Relaxed structures from a DFT study of an O vacancy holding one H in amorphous In2O3

They can include metastable forms and reference structures, such as a clean host or a free molecule. Learned potentials proposed many of the starting structures, and made any amorphous part.

A periodic cell (HIn72O107, charge +1), relaxed in r2SCAN:
180
Lattice="13.5936 0 0 0 13.5936 0 0 0 13.5936" pbc="T T T"
O 9.844 4.49 0.002
O 3.631 2.844 0.195
In 10.736 8.961 0.24
O 3.45 11.569 0.196
O 0.106 12.44 0.283
In 11.59 13.059 0.303
In 7.151 10.141 0.602
O 9.645 0.405 0.74
O 12.744 4.776 0.684
O 1.176 6.762 0.683
O 8.349 11.744 0.707
In 5.677 7.232 0.789
O 5.995 0.378 0.863
O 3.979 8.456 0.875
O 12.062 1.505 0.985
In 7.973 4.763 0.982
O 11.846 7.284 1.126
In 4.712 4.361 1.211
O 13.54 9.703 1.423
In 2.418 9.873 1.526
O 2.612 0.263 1.552
In 0.45 0.849 1.587
In 1.132 4.779 1.57
In 10.928 5.432 1.582
O 1.195 2.795 1.843
In 4.369 12.497 1.815
In 10.144 2.08 1.937
O 6.995 8.492 1.853
O 8.203 2.872 2.064
O 6.252 5.574 2.068
O 9.143 6.333 2.153
O 10.279 9.661 2.185
O 5.856 10.942 2.192
O 3.093 5.135 2.258
In 0.03 7.688 2.256
O 11.407 12.267 2.3
In 3.096 2.109 2.422
In 9.319 11.967 2.505
In 6.674 1.531 2.566
O 5.036 2.775 2.721
O 10.989 3.805 2.865
In 12.202 10.332 2.889
In 8.873 8.223 3
O 3.044 11.171 2.988
O 1.886 8.465 3.146
O 0.608 5.9 3.343
O 7.96 13.575 3.297
O 13.586 0.686 3.546
In 5.751 9.153 3.537
In 2.84 6.626 3.723
O 4.908 13.289 3.711
O 8.193 10.616 3.752
O 4.743 7.353 3.871
O 12.746 8.497 4.004
In 6.592 12.051 3.968
O 10.529 1.323 4.055
In 6.413 6 4.102
In 11.975 13.197 4.166
O 2.539 2.429 4.39
O 7.309 7.915 4.443
O 13.195 11.265 4.461
In 11.263 3.161 4.772
O 10.139 12.276 4.751
O 9.933 8.551 4.899
In 3.574 11.901 4.871
In 1.019 9.193 4.958
O 5.379 10.562 5.021
In 8.932 0.412 5.228
In 0.601 5.064 5.24
O 8.231 5.494 5.155
In 0.877 1.513 5.251
O 13.239 3.271 5.338
O 5.681 4.484 5.319
O 2.698 5.12 5.317
In 4.005 3.313 5.527
In 9.363 10.511 5.549
O 7.506 1.909 5.589
O 2.037 13.246 5.578
In 11.692 7.879 5.771
O 1.866 7.488 5.982
O 2.155 10.585 6.03
O 7.258 12.605 5.995
O 12.732 0.068 6.088
In 7.506 3.901 6.185
In 8.5 7.34 6.183
In 0.498 11.964 6.238
O 4.555 1.478 6.327
O 12.901 6.199 6.416
O 10.406 3.758 6.53
O 13.082 9.232 6.65
O 7.944 9.504 6.805
In 6.307 0.712 6.914
In 6.25 10.94 7.008
O 4.433 12.184 6.957
In 3.15 5.999 7.204
O 10.384 6.983 7.183
In 3.073 0.349 7.317
O 9.529 0.498 7.293
O 1.491 1.783 7.274
O 10.455 10.732 7.402
O 3.889 4.092 7.547
In 11.51 5.206 7.744
In 0.574 7.717 7.703
In 11.435 13.235 7.675
O 7.436 6.773 7.879
In 3.213 10.538 7.951
O 13.088 11.836 8.099
In 9.809 2.577 8.198
O 7.788 3.563 8.223
O 5.105 9.639 8.155
O 11.737 1.644 8.497
In 8.896 9.851 8.636
In 12.153 10.017 8.562
O 1.593 6.184 8.714
O 4.17 6.968 8.667
O 2.298 12.359 8.674
In 0.214 2.271 8.78
O 13.119 4.241 8.786
O 1.822 9.2 8.757
O 7.548 11.51 8.794
O 6.879 0.797 8.873
In 5.978 7.871 8.942
O 12.574 8.025 9.042
O 3.99 1.047 9.065
O 10.191 4.518 9.244
In 3.861 3.075 9.269
In 8.23 5.461 9.305
In 8.598 13.28 9.322
O 10.68 12.737 9.637
In 2.632 7.69 9.935
In 0.558 12.324 9.947
O 9.313 1.587 10.05
O 7.482 9.057 10.048
O 10.456 9.606 10.016
O 1.95 3.212 10.132
O 13.545 0.703 10.199
In 7.258 2.384 10.245
In 0.625 5.038 10.382
In 3.643 13.122 10.357
O 6.601 6.495 10.466
In 11.422 1.08 10.575
In 11.335 7.648 10.613
O 4.772 11.455 10.614
O 5.288 3.298 10.794
O 9.519 6.654 10.843
In 6.777 10.957 10.777
O 12.831 10.96 10.826
O 8.05 4.178 11.057
In 10.632 11.339 11.243
O 12.176 5.757 11.27
O 3.873 8.367 11.407
O 2.079 12.012 11.381
O 8.511 12.16 11.363
In 10.231 4.527 11.48
O 1.402 6.766 11.455
O 11.519 2.848 11.649
In 7.933 7.736 11.717
O 6.913 1.024 11.865
In 6.077 5.018 11.874
O 3.532 0.82 12.04
H 11.276 13.465 12.066
In 2.246 2.62 12.2
In 3.847 10.293 12.184
O 0.858 4.187 12.408
O 12.251 8.467 12.362
O 6.043 9.964 12.497
In 5.295 1.784 12.932
In 13.179 6.534 12.925
In 13.488 10.371 12.85
O 0.802 1.358 13.035
In 2.816 7.355 13.015
O 8.831 9.045 13.051
O 1.834 9.498 13.068
In 2.05 13.119 13.147
In 12.869 2.949 13.19
O 4.433 5.883 13.174
O 7.211 6.395 13.179
O 11.305 10.988 13.186
In 7.963 13.448 13.196
O 6.323 3.66 13.528

A periodic cell (HIn72O107, charge +1), relaxed in HSE06:
180
Lattice="13.5936 0 0 0 13.5936 0 0 0 13.5936" pbc="T T T"
O 3.65 2.857 0.153
In 10.755 8.965 0.244
O 3.459 11.579 0.188
O 0.102 12.459 0.312
In 11.59 13.05 0.323
In 7.181 10.136 0.623
O 12.764 4.748 0.68
O 1.174 6.744 0.683
O 8.33 11.761 0.723
O 6.017 0.38 0.836
O 9.642 0.399 0.769
In 5.683 7.234 0.784
O 3.988 8.463 0.843
In 7.981 4.785 0.948
O 12.067 1.504 0.975
O 11.863 7.253 1.121
In 4.717 4.361 1.177
O 13.509 9.69 1.446
In 2.41 9.84 1.537
O 2.615 0.264 1.553
In 0.454 0.867 1.596
In 1.128 4.766 1.59
In 10.94 5.409 1.563
In 4.345 12.46 1.83
In 10.17 2.075 1.947
O 1.243 2.789 1.857
O 7.005 8.486 1.854
O 8.245 2.891 2.006
O 6.251 5.573 2.055
O 3.101 5.128 2.233
O 9.159 6.293 2.156
O 10.289 9.596 2.191
O 5.852 10.932 2.199
In 0.029 7.678 2.256
O 11.359 12.252 2.31
In 3.126 2.089 2.433
In 6.722 1.563 2.461
In 9.277 12.039 2.518
O 5.061 2.75 2.644
O 11.005 3.798 2.864
In 12.175 10.319 2.901
In 8.892 8.172 2.984
O 3.005 11.145 2.978
O 1.896 8.42 3.156
O 7.912 0.02 3.319
O 0.621 5.894 3.344
O 13.559 0.688 3.544
In 5.795 9.151 3.55
In 2.876 6.591 3.698
O 8.176 10.669 3.744
O 4.838 13.231 3.722
O 4.757 7.356 3.861
O 12.771 8.485 4.015
In 6.557 12.072 3.983
O 10.516 1.331 4.058
In 6.403 5.989 4.09
In 11.947 13.195 4.169
O 2.579 2.387 4.403
O 7.33 7.898 4.423
O 13.071 11.299 4.475
In 11.299 3.147 4.762
O 10.093 12.301 4.766
O 9.93 8.548 4.89
In 3.538 11.864 4.863
In 1.039 9.101 4.982
O 5.376 10.55 5.016
In 8.918 0.424 5.247
In 0.889 1.495 5.239
In 0.605 5.077 5.241
O 8.184 5.496 5.177
O 13.276 3.273 5.293
O 5.654 4.461 5.292
O 2.695 5.126 5.325
In 9.341 10.502 5.522
In 3.98 3.304 5.577
O 2.009 13.211 5.591
O 7.531 1.927 5.657
In 11.688 7.871 5.764
O 1.869 7.465 6.047
O 2.103 10.557 6.004
O 7.2 12.634 6.011
O 12.725 0.077 6.083
In 7.458 3.915 6.197
In 8.502 7.341 6.175
In 0.453 11.939 6.209
O 4.545 1.478 6.389
O 12.912 6.195 6.418
O 10.47 3.741 6.524
O 13.084 9.203 6.641
O 7.915 9.526 6.79
In 6.314 0.745 6.938
O 4.371 12.128 6.936
In 6.224 10.943 7.005
O 10.389 6.944 7.13
In 3.133 5.994 7.231
In 3.056 0.307 7.325
O 9.55 0.508 7.298
O 1.478 1.75 7.272
O 10.419 10.635 7.366
O 3.867 4.091 7.572
In 11.525 5.193 7.731
In 0.559 7.712 7.738
In 11.475 13.321 7.698
O 7.463 6.813 7.891
In 3.183 10.514 7.924
O 13.058 11.826 8.085
In 9.801 2.602 8.186
O 7.808 3.605 8.212
O 5.093 9.654 8.174
O 11.735 1.696 8.507
In 12.106 10.014 8.499
In 8.871 9.864 8.626
O 1.594 6.191 8.739
O 4.174 6.984 8.662
O 2.29 12.32 8.689
In 0.23 2.281 8.78
O 13.138 4.245 8.797
O 1.832 9.174 8.755
O 7.546 11.527 8.803
O 6.903 0.832 8.881
In 5.982 7.881 8.935
O 12.547 8.055 9.036
O 3.958 1.005 9.076
O 10.202 4.541 9.232
In 3.874 3.03 9.269
In 8.247 5.487 9.302
In 8.606 13.293 9.312
O 10.683 12.758 9.623
In 2.646 7.691 9.944
In 0.543 12.324 9.94
O 9.321 1.6 10.029
O 7.48 9.073 10.048
O 10.453 9.643 10.003
O 1.974 3.199 10.13
O 13.513 0.698 10.158
In 7.286 2.403 10.262
In 0.641 5.035 10.388
In 3.623 13.094 10.382
O 6.613 6.513 10.462
In 11.412 1.104 10.572
In 11.344 7.686 10.628
O 4.802 11.483 10.72
O 5.319 3.319 10.751
O 9.533 6.69 10.825
In 6.796 10.966 10.789
O 12.842 10.992 10.871
O 8.07 4.204 11.039
In 10.668 11.36 11.228
O 12.183 5.788 11.273
O 3.848 8.378 11.429
O 2.038 12.069 11.389
O 8.52 12.173 11.362
In 10.25 4.557 11.461
O 1.42 6.757 11.461
O 11.502 2.856 11.657
In 7.945 7.75 11.714
O 6.95 1.065 11.886
In 6.086 5.032 11.856
O 3.541 0.824 12.04
H 11.255 13.481 12.074
In 2.25 2.612 12.195
In 3.927 10.26 12.256
O 0.845 4.16 12.368
O 12.255 8.472 12.377
O 6.099 9.934 12.511
In 5.3 1.778 12.923
In 13.18 6.531 12.932
In 13.493 10.392 12.872
O 0.81 1.368 13.046
In 2.812 7.344 13.018
O 8.85 9.018 13.073
O 1.82 9.51 13.11
In 12.872 2.939 13.168
O 4.444 5.895 13.169
O 7.204 6.412 13.165
O 11.302 10.997 13.182
In 2.051 13.124 13.161
In 7.985 13.449 13.179
O 6.33 3.678 13.502
O 9.847 4.554 13.557

A periodic cell (HIn72O107, charge -1), relaxed in r2SCAN:
180
Lattice="13.5936 0 0 0 13.5936 0 0 0 13.5936" pbc="T T T"
O 3.598 2.85 0.241
In 10.721 8.957 0.17
O 3.451 11.557 0.227
O 0.106 12.337 0.194
In 11.681 12.984 0.322
In 7.111 10.172 0.523
O 8.094 11.921 0.483
O 12.734 4.745 0.699
O 1.138 6.781 0.693
In 5.703 7.226 0.733
O 12.053 1.504 0.941
O 3.981 8.418 0.941
O 9.814 0.15 0.98
In 7.959 4.697 0.962
O 5.682 0.524 1.129
O 11.811 7.244 1.115
In 4.69 4.378 1.216
O 13.477 9.681 1.446
In 2.424 9.872 1.54
O 2.529 0.235 1.609
In 0.435 0.966 1.643
In 1.128 4.803 1.576
In 10.913 5.377 1.583
O 6.996 8.516 1.8
O 1.241 2.845 1.921
In 4.366 12.521 1.859
In 10.125 1.989 1.971
O 6.248 5.583 2.047
O 8.197 2.831 2.077
O 9.11 6.244 2.135
O 10.238 9.594 2.098
O 3.086 5.233 2.215
O 5.893 10.944 2.2
In 9.234 12.086 2.206
In 13.564 7.688 2.291
In 3.137 2.071 2.425
O 11.373 12.153 2.448
In 6.63 1.585 2.748
O 4.997 2.892 2.86
O 10.974 3.734 2.866
In 8.884 8.154 2.931
In 12.136 10.249 2.955
O 3.099 11.137 3.016
O 1.854 8.477 3.153
O 0.575 5.911 3.345
O 7.984 13.589 3.298
In 5.697 9.137 3.474
O 13.508 0.718 3.564
In 2.819 6.649 3.739
O 8.412 10.835 3.712
O 4.93 13.263 3.807
O 4.728 7.355 3.921
In 6.642 12.033 3.956
O 10.528 1.248 4.077
In 6.403 6.004 4.088
O 12.716 8.491 4.087
In 11.982 13.125 4.245
O 2.535 2.351 4.388
O 7.309 7.938 4.381
O 13.221 11.238 4.506
In 11.284 3.096 4.775
O 9.925 8.483 4.818
In 3.604 11.895 4.914
In 1.029 9.203 4.982
O 5.433 10.542 4.994
O 8.207 5.468 5.124
In 8.91 0.4 5.242
In 0.859 1.508 5.284
O 13.252 3.304 5.33
In 0.559 5.13 5.267
O 2.662 5.1 5.278
O 7.366 1.896 5.376
O 5.644 4.541 5.354
In 3.987 3.326 5.458
In 9.44 10.465 5.518
O 10.373 12.35 5.503
O 2.04 13.232 5.599
O 1.937 7.476 5.976
In 11.626 8.085 6.019
O 7.288 12.602 5.974
O 12.819 0.136 6.113
In 7.473 3.858 6.147
In 8.507 7.332 6.143
O 2.222 10.579 6.055
In 0.524 11.94 6.296
O 4.479 1.528 6.364
O 12.921 6.276 6.481
O 10.47 3.658 6.562
O 13.28 9.276 6.703
In 6.213 0.653 6.791
O 7.98 9.544 6.776
In 6.271 10.895 6.978
O 4.498 12.225 6.962
O 10.337 6.84 7.149
In 3.184 6.006 7.165
O 10.655 9.811 7.215
In 3.037 0.357 7.349
O 9.434 0.687 7.277
O 1.445 1.777 7.327
O 3.847 4.088 7.499
In 11.331 13.236 7.516
In 11.518 5.164 7.711
In 0.63 7.699 7.726
O 7.426 6.733 7.822
In 3.248 10.531 7.998
O 5.096 9.567 8.07
O 13.042 11.871 8.103
O 7.786 3.543 8.17
In 9.813 2.556 8.3
In 9.012 9.938 8.632
O 6.792 0.789 8.746
O 11.674 1.452 8.68
O 1.628 6.142 8.716
O 4.218 6.907 8.68
In 12.222 10.022 8.676
O 7.446 11.455 8.731
O 2.309 12.336 8.661
In 0.138 2.193 8.842
O 13.094 4.182 8.786
O 1.885 9.161 8.809
In 6.022 7.86 8.896
O 12.591 7.982 9.034
O 10.294 12.059 8.972
O 3.908 1.072 9.107
In 8.509 13.248 9.127
In 3.806 3.107 9.233
O 10.187 4.488 9.249
In 8.205 5.405 9.26
In 0.608 12.342 9.942
In 2.686 7.619 9.953
O 7.525 9.052 9.999
O 9.211 1.445 10.064
O 10.486 9.588 10.119
O 1.932 3.23 10.162
O 0.052 0.701 10.32
In 7.138 2.261 10.255
In 0.611 5.02 10.37
O 6.62 6.478 10.435
In 3.73 13.153 10.417
O 4.726 11.385 10.491
In 11.323 7.621 10.593
O 5.249 3.348 10.725
In 6.758 10.943 10.73
In 11.4 0.888 10.801
O 9.517 6.601 10.841
O 12.886 10.925 10.752
O 8.008 4.087 11.007
In 10.693 11.525 11.112
O 8.508 12.174 11.201
O 12.175 5.732 11.267
O 2.141 11.987 11.394
In 10.192 4.478 11.464
O 1.413 6.732 11.464
O 3.852 8.36 11.453
O 11.519 2.818 11.588
O 6.48 0.759 11.676
In 7.941 7.724 11.67
In 6.077 4.985 11.84
O 3.457 0.814 12.099
In 3.776 10.326 12.135
In 2.225 2.612 12.213
O 0.839 4.179 12.425
O 12.268 8.44 12.352
O 5.981 9.96 12.437
In 8.199 0.015 12.824
H 8.727 1.678 12.832
In 13.464 10.316 12.841
In 13.163 6.505 12.93
In 5.253 1.716 13.033
In 2.803 7.351 13.05
O 0.789 1.362 13.109
O 7.224 6.354 13.137
O 8.779 9.026 13.051
O 1.824 9.484 13.094
O 11.288 10.989 13.121
In 12.833 2.953 13.153
O 4.436 5.879 13.153
In 2.025 13.102 13.179
O 6.288 3.627 13.521
O 9.837 4.461 13.572

A periodic cell (HIn72O107, charge -1), relaxed in HSE06:
180
Lattice="13.5936 0 0 0 13.5936 0 0 0 13.5936" pbc="T T T"
O 3.601 2.884 0.204
In 10.821 8.982 0.233
O 3.496 11.553 0.228
O 0.116 12.325 0.243
In 11.693 12.926 0.434
In 7.223 10.149 0.53
O 8.085 11.958 0.495
O 12.76 4.668 0.712
O 1.115 6.744 0.667
In 5.724 7.237 0.716
O 12.078 1.467 0.943
In 7.956 4.712 0.929
O 4.019 8.431 0.857
O 9.834 0.155 1.044
O 5.647 0.538 1.117
O 11.795 7.139 1.087
In 4.664 4.414 1.195
O 13.043 9.586 1.345
In 2.579 9.845 1.547
O 2.544 0.236 1.606
In 1.126 4.8 1.625
In 10.914 5.309 1.563
In 0.463 0.996 1.657
O 7.007 8.511 1.801
In 4.396 12.514 1.86
In 10.161 1.983 1.987
O 1.306 2.845 1.953
O 8.238 2.832 1.997
O 6.235 5.6 2.037
O 10.142 9.525 2.13
O 3.081 5.284 2.228
O 9.113 6.161 2.151
In 13.524 7.696 2.237
O 5.939 10.954 2.214
In 9.156 12.161 2.251
In 3.184 2.045 2.438
O 11.296 12.11 2.502
In 6.659 1.632 2.618
O 5.026 2.899 2.784
O 10.99 3.706 2.882
In 8.873 8.05 2.925
In 11.991 10.191 3.022
O 3.125 11.129 3.008
O 1.787 8.508 3.082
O 7.917 0.068 3.332
O 0.58 5.94 3.352
In 5.757 9.168 3.494
O 13.511 0.679 3.561
In 2.791 6.684 3.771
O 8.388 10.949 3.772
O 4.86 13.239 3.809
O 4.703 7.408 3.885
In 6.596 12.088 4.009
O 10.526 1.241 4.092
In 6.341 6.019 4.078
O 12.68 8.446 4.069
In 11.965 13.111 4.247
O 2.586 2.304 4.403
O 7.3 7.934 4.376
O 13.154 11.199 4.505
In 11.32 3.067 4.783
O 9.897 8.496 4.818
In 0.967 9.182 4.945
In 3.573 11.872 4.909
O 5.442 10.55 5.013
O 8.143 5.514 5.121
In 8.896 0.419 5.259
In 0.883 1.479 5.267
O 13.295 3.286 5.268
O 5.604 4.538 5.335
In 0.554 5.13 5.256
O 2.649 5.087 5.316
O 7.427 1.968 5.466
In 3.963 3.308 5.526
In 9.419 10.472 5.528
O 10.346 12.363 5.52
O 2.016 13.2 5.616
O 1.917 7.469 5.899
In 11.595 8.062 6.009
O 2.155 10.552 6.005
O 7.213 12.683 6.014
O 12.802 0.112 6.104
In 8.491 7.352 6.147
In 7.44 3.93 6.164
In 0.482 11.92 6.273
O 4.488 1.502 6.405
O 12.923 6.25 6.481
O 10.541 3.648 6.562
O 13.246 9.23 6.675
In 6.285 0.794 6.848
O 7.962 9.592 6.789
In 6.242 10.934 7.01
O 4.394 12.13 6.956
O 10.331 6.799 7.095
In 3.179 5.976 7.189
O 10.634 9.791 7.205
O 9.422 0.701 7.28
O 1.448 1.739 7.311
In 3.04 0.307 7.357
O 3.872 4.075 7.54
In 11.31 13.235 7.506
In 11.532 5.159 7.716
In 0.613 7.678 7.693
O 7.434 6.764 7.832
In 3.203 10.494 7.928
O 5.089 9.604 8.131
O 13.029 11.842 8.092
O 7.814 3.607 8.155
In 9.812 2.573 8.275
O 11.673 1.449 8.649
In 9.014 9.994 8.634
In 12.207 10.002 8.649
O 1.625 6.146 8.684
O 4.212 6.944 8.653
O 1.879 9.118 8.745
O 7.423 11.489 8.746
O 2.305 12.292 8.695
O 6.803 0.846 8.803
In 0.133 2.175 8.805
O 13.116 4.164 8.789
In 6.029 7.88 8.899
O 10.252 12.055 8.923
O 12.582 7.977 9.02
O 3.89 1.024 9.117
In 8.504 13.269 9.137
O 10.201 4.497 9.238
In 3.845 3.054 9.252
In 8.231 5.443 9.268
In 2.675 7.625 9.93
In 0.589 12.341 9.945
O 9.225 1.473 10.03
O 7.551 9.07 9.995
O 10.511 9.626 10.095
O 1.99 3.235 10.167
O 0.058 0.707 10.282
In 7.192 2.302 10.304
In 0.637 4.995 10.358
O 6.632 6.513 10.439
In 3.664 13.12 10.432
In 11.337 7.655 10.605
O 5.294 3.371 10.705
O 4.797 11.463 10.669
In 11.39 0.891 10.768
O 9.531 6.634 10.805
In 6.795 10.938 10.751
O 12.909 10.915 10.761
O 8.037 4.131 11.004
In 10.743 11.571 11.084
O 8.515 12.171 11.187
O 12.172 5.738 11.255
In 10.222 4.492 11.443
O 1.447 6.702 11.432
O 2.101 12.008 11.42
O 3.772 8.403 11.455
O 11.508 2.801 11.588
In 7.98 7.753 11.676
O 6.586 0.864 11.766
In 6.087 5.013 11.829
O 3.464 0.813 12.102
In 2.222 2.606 12.205
In 3.898 10.303 12.208
O 0.8 4.142 12.364
O 12.279 8.42 12.351
O 6.079 9.873 12.457
H 9.021 1.578 12.72
In 8.28 0.01 12.791
In 13.136 6.454 12.931
In 13.455 10.326 12.856
In 5.238 1.737 13.026
In 2.776 7.345 13.037
O 0.808 1.361 13.126
In 12.834 2.912 13.127
O 4.44 5.908 13.142
O 7.231 6.378 13.123
O 8.864 8.999 13.077
O 11.275 11.037 13.098
O 1.773 9.484 13.228
In 2.028 13.091 13.201
O 6.28 3.665 13.513
O 9.834 4.486 13.534

A periodic cell (HIn72O107, charge +1), relaxed in r2SCAN:
180
Lattice="13.5936 0 0 0 13.5936 0 0 0 13.5936" pbc="T T T"
In 11.675 13.039 0.044
O 9.826 4.437 0.06
O 9.407 0.995 0.198
O 3.581 2.859 0.171
In 10.746 8.895 0.247
O 3.436 11.537 0.204
O 0.142 12.374 0.286
In 7.225 10.205 0.58
O 12.715 4.756 0.726
O 1.175 6.718 0.709
O 8.462 11.859 0.693
O 5.972 0.373 0.821
In 5.699 7.235 0.798
O 3.978 8.421 0.92
O 11.948 1.456 1.031
In 7.951 4.739 1.016
In 4.696 4.346 1.21
O 11.842 7.28 1.18
O 0.027 9.68 1.419
In 2.426 9.861 1.531
O 2.597 0.249 1.552
In 0.401 0.803 1.592
In 1.095 4.754 1.634
In 10.909 5.44 1.62
O 1.15 2.763 1.81
O 7.02 8.529 1.827
In 4.372 12.494 1.799
In 10.113 2.143 2.004
O 6.236 5.564 2.077
O 8.168 2.887 2.184
O 9.121 6.345 2.151
O 10.301 9.685 2.191
O 5.909 10.975 2.152
O 11.385 12.351 2.17
O 3.074 5.078 2.282
In 0.041 7.681 2.281
In 3.051 2.101 2.422
In 6.643 1.489 2.581
In 9.375 11.816 2.552
O 5.003 2.741 2.691
In 12.262 10.39 2.812
O 10.988 3.841 2.933
In 8.875 8.227 3.014
O 3.084 11.161 2.99
O 1.914 8.439 3.168
O 8.019 13.543 3.231
O 0.598 5.897 3.379
In 5.773 9.137 3.516
O 13.57 0.713 3.553
In 2.867 6.6 3.71
O 4.958 13.308 3.683
O 8.183 10.535 3.771
O 4.76 7.337 3.874
In 6.621 12.037 3.93
O 12.776 8.547 4.015
O 10.51 1.33 4.059
In 6.416 5.965 4.118
In 11.953 13.21 4.125
O 2.499 2.437 4.391
O 7.313 7.876 4.441
O 13.147 11.34 4.412
O 10.136 12.226 4.704
In 11.266 3.152 4.822
O 9.945 8.517 4.901
In 3.587 11.904 4.872
In 1.06 9.141 4.99
O 5.387 10.556 4.983
In 8.929 0.38 5.218
O 8.229 5.443 5.173
In 0.857 1.502 5.277
O 5.678 4.445 5.326
In 0.607 5.064 5.278
O 2.706 5.121 5.316
O 13.24 3.273 5.37
In 3.985 3.299 5.524
O 7.465 1.849 5.55
In 9.381 10.472 5.572
O 2.029 13.23 5.575
In 11.714 7.9 5.79
O 1.881 7.469 6.042
O 2.157 10.581 6.031
O 7.285 12.558 5.954
O 12.704 0.074 6.074
In 7.504 3.831 6.182
In 8.511 7.296 6.182
In 0.47 11.945 6.208
O 4.509 1.455 6.31
O 12.904 6.205 6.438
O 10.403 3.713 6.583
O 13.112 9.244 6.671
O 7.949 9.455 6.802
In 6.248 0.63 6.858
O 4.468 12.19 6.938
In 6.261 10.889 6.97
In 3.146 5.986 7.218
O 10.391 6.967 7.184
In 3.047 0.333 7.33
O 9.553 0.475 7.28
O 1.446 1.736 7.312
O 10.461 10.649 7.419
O 3.842 4.062 7.548
In 0.575 7.719 7.744
In 11.463 13.251 7.708
In 11.5 5.196 7.757
O 7.449 6.748 7.889
In 3.225 10.522 7.966
O 5.103 9.589 8.105
O 13.089 11.836 8.086
O 7.782 3.527 8.231
In 9.82 2.546 8.273
O 11.716 1.595 8.629
In 8.895 9.797 8.645
In 12.157 10.019 8.631
O 1.589 6.167 8.735
O 4.179 6.916 8.698
O 2.312 12.335 8.675
O 6.867 0.756 8.797
In 0.186 2.225 8.839
O 13.1 4.205 8.783
O 1.846 9.18 8.796
O 7.541 11.462 8.754
In 5.979 7.836 8.938
O 12.553 8.001 9.048
O 3.978 1.035 9.071
In 3.822 3.061 9.281
O 10.183 4.499 9.272
In 8.215 5.421 9.315
In 8.579 13.243 9.27
O 10.656 12.671 9.651
In 0.572 12.272 9.944
In 2.653 7.655 9.965
O 9.259 1.517 10.083
O 1.913 3.18 10.149
O 7.457 9.029 10.057
O 10.427 9.563 10.063
In 7.2 2.34 10.194
O 13.555 0.641 10.256
In 0.609 5.016 10.366
In 3.636 13.108 10.364
O 6.606 6.469 10.475
O 4.712 11.388 10.524
In 11.333 7.598 10.628
In 11.407 0.917 10.714
In 6.724 10.934 10.721
O 5.257 3.301 10.79
O 12.841 10.87 10.765
O 9.511 6.618 10.882
O 8.025 4.122 11.061
O 12.153 5.693 11.277
In 10.573 11.301 11.288
O 8.431 12.127 11.34
O 3.906 8.335 11.432
O 2.087 11.958 11.388
In 10.193 4.494 11.509
O 1.422 6.712 11.476
O 6.714 0.947 11.743
In 7.933 7.721 11.725
O 11.341 2.72 11.787
In 6.078 4.996 11.883
O 3.453 0.802 12.043
In 2.155 2.59 12.222
In 3.824 10.283 12.165
O 0.749 4.147 12.385
O 12.285 8.366 12.374
O 6.035 10.071 12.523
In 13.51 10.265 12.801
In 5.224 1.801 12.904
In 13.203 6.445 12.927
In 2.825 7.33 13.041
O 0.709 1.322 13.061
H 9.709 1.612 13.101
O 8.835 9.058 13.051
O 1.86 9.443 13.05
In 7.782 13.4 13.081
In 12.79 2.923 13.24
O 4.447 5.872 13.195
O 7.22 6.378 13.189
O 11.377 10.852 13.174
In 2.034 13.083 13.153
O 6.313 3.63 13.538
